Relaxed surfaces of FeNi2Pt2 (Cmmm)

Miller indices refer to the conventional cell with roughly a = 18.9 Å, b = 3.8 Å, c = 3.6 Å. A slab's termination, or an adsorbate's site, needn't be the most stable one. Unless it was free, the lattice is the bulk crystal's, which may come from another functional.

A (511) slab (10 Fe, 20 Ni and 20 Pt atoms, net moment 57.2 μB), relaxed in r2SCAN:
50
Lattice="5.2185 0 0 -1.6976 11.5254 0 0 0 22.8985" pbc="T T F"
Pt -0.478 7.546 7.133
Pt 3.365 9.864 7.15
Ni 1.107 0.661 7.232
Pt 3.696 0.664 7.173
Fe -0.235 2.908 7.231
Fe 2.303 2.918 7.239
Pt 0.924 5.183 7.15
Ni 3.544 5.27 7.209
Ni 2.159 7.587 7.161
Ni 0.785 9.871 7.187
Fe -0.138 1.464 9.284
Fe 2.469 1.463 9.293
Ni 1.091 3.705 9.269
Pt 3.702 3.717 9.282
Ni -0.313 6.074 9.277
Pt 2.294 6.07 9.298
Pt 0.918 8.399 9.305
Ni 3.525 8.396 9.26
Ni 2.157 10.759 9.349
Pt -0.462 10.741 9.362
Fe 0 0 11.449
Fe 2.609 0 11.449
Pt 1.225 2.275 11.437
Ni 3.831 2.263 11.407
Ni 2.451 4.617 11.44
Pt 3.681 6.916 11.433
Pt -0.16 4.609 11.466
Ni 1.07 6.908 11.458
Ni -0.31 9.262 11.492
Pt 2.296 9.251 11.461
Ni 1.364 0.766 13.55
Pt 3.982 0.784 13.537
Ni -0.004 3.129 13.638
Pt 2.603 3.126 13.593
Pt 1.227 5.456 13.6
Ni 3.834 5.451 13.622
Pt -0.181 7.809 13.617
Ni 2.43 7.821 13.629
Fe 1.052 10.062 13.606
Fe 3.659 10.062 13.614
Pt 0.156 1.662 15.749
Ni 2.736 1.654 15.712
Ni 1.362 3.938 15.738
Ni -0.023 6.256 15.69
Pt 2.597 6.342 15.748
Fe 1.218 8.607 15.659
Fe 3.756 8.617 15.667
Pt -0.175 10.861 15.726
Ni 2.414 10.864 15.667
Pt 3.999 3.979 15.766

A (100) slab (4 Fe, 8 Ni and 8 Pt atoms, net moment 22.4 μB), relaxed in r2SCAN with the first 8 atoms held:
20
Lattice="3.5771 0 0 0 3.7995 0 0 0 31.2964" pbc="T T F"
Ni 0 0 12.769
Pt 1.789 1.9 12.764
Pt 1.789 0 14.676
Ni 0 1.9 14.671
Ni 0 0 16.646
Pt 1.789 1.9 16.62
Fe 1.789 0 18.475
Fe 0 1.9 18.475
Pt 1.789 0 7.156
Ni 0 1.9 7.253
Fe 0 0 8.962
Fe 1.789 1.9 8.956
Pt 1.789 0 10.82
Ni 0 1.9 10.817
Ni 0 0 20.294
Pt 1.789 1.9 20.333
Pt 1.789 0 22.278
Ni 0 1.9 22.294
Ni 0 0 24.099
Pt 1.789 1.9 24.171

A (311) slab (10 Fe, 20 Ni and 20 Pt atoms, net moment 56.8 μB), relaxed in r2SCAN with the first 18 atoms held:
50
Lattice="5.2185 0 0 1.0688 10.2812 0 0 0 25.766" pbc="T T F"
Ni 1.383 1.197 10.919
Pt 3.992 1.221 10.929
Fe 1.226 9.291 11.429
Fe 3.835 9.291 11.429
Pt 2.609 7.081 11.928
Ni 5.218 7.105 11.938
Ni 1.383 4.783 12.392
Pt 3.992 4.788 12.394
Ni 2.766 2.529 12.874
Pt 5.376 2.524 12.872
Pt 1.54 0.231 13.338
Ni 4.15 0.207 13.328
Fe 1.383 8.302 13.838
Fe 3.992 8.302 13.838
Ni 2.766 6.115 14.347
Pt 5.376 6.091 14.337
Pt 1.54 3.798 14.803
Ni 4.15 3.793 14.801
Pt 2.341 9.033 7.207
Ni 4.983 8.99 7.23
Ni 1.121 6.788 7.612
Pt 3.699 6.772 7.583
Pt 5.061 4.541 8.044
Ni 2.48 4.571 8.064
Pt 1.241 2.265 8.535
Ni 3.856 2.332 8.569
Fe 2.639 0.096 8.917
Fe 5.221 0.092 8.939
Pt 5.086 8.147 9.553
Ni 2.484 8.17 9.558
Pt 1.24 5.826 9.989
Ni 3.851 5.807 9.962
Ni 5.218 3.533 10.444
Pt 2.608 3.533 10.472
Ni 0.317 1.534 15.315
Pt 2.928 1.532 15.269
Ni 2.743 9.497 15.717
Pt 5.359 9.5 15.707
Fe 1.518 7.31 16.229
Fe 4.117 7.299 16.225
Pt 2.898 5.038 16.817
Ni 5.521 5.038 16.792
Ni 1.689 2.724 17.215
Pt 4.338 2.782 17.221
Pt 0.468 0.531 17.692
Ni 3.048 0.526 17.653
Ni 5.487 8.548 18.081
Pt 2.895 8.557 18.137
Fe 1.553 6.409 18.445
Fe 4.278 6.411 18.445

A (110) slab (12 Fe, 24 Ni and 24 Pt atoms, net moment 68.3 μB), relaxed in r2SCAN:
60
Lattice="3.5771 0 0 0 19.3957 0 0 0 25.3977" pbc="T T F"
Fe 1.789 9.213 7.314
Ni 0 7.537 7.651
Ni 0 17.023 7.69
Pt 1.789 5.659 7.835
Pt 1.789 15.249 7.884
Ni 0 3.75 8.265
Ni 0 13.401 8.282
Pt 1.789 1.803 8.644
Pt 1.789 11.491 8.58
Fe 0 0.003 8.851
Fe 0 9.719 9.028
Pt 1.789 17.653 9.324
Pt 1.789 7.897 9.428
Ni 0 5.961 9.696
Ni 0 15.686 9.694
Pt 1.789 4.093 10.03
Pt 1.789 13.747 10.075
Ni 0 2.13 10.447
Ni 0 11.838 10.461
Fe 1.789 0.371 10.844
Fe 1.789 10.072 10.871
Ni 0 17.985 11.208
Ni 0 8.274 11.266
Pt 1.789 6.323 11.584
Pt 1.789 16.035 11.567
Ni 0 4.473 11.942
Ni 0 14.177 11.957
Pt 1.789 2.581 12.293
Pt 1.789 12.267 12.332
Fe 0 0.747 12.685
Fe 0 10.439 12.713
Pt 1.789 8.606 13.105
Pt 1.789 18.315 13.066
Ni 0 16.405 13.441
Ni 0 6.714 13.455
Pt 1.789 4.864 13.813
Pt 1.789 14.547 13.831
Ni 0 2.913 14.132
Ni 0 12.597 14.189
Fe 1.789 1.115 14.526
Fe 1.789 10.815 14.553
Ni 0 18.744 14.937
Ni 0 9.057 14.951
Pt 1.789 16.835 15.322
Pt 1.789 7.093 15.367
Ni 0 5.226 15.701
Ni 0 14.896 15.703
Pt 1.789 3.289 15.97
Pt 1.789 12.93 16.074
Fe 0 1.468 16.369
Fe 0 11.184 16.547
Pt 1.789 9.384 16.754
Pt 1.789 19.092 16.818
Ni 0 7.436 17.132
Ni 0 17.182 17.116
Pt 1.789 15.334 17.514
Pt 1.789 5.528 17.563
Ni 0 3.649 17.747
Ni 0 13.559 17.707
Fe 1.789 1.974 18.084
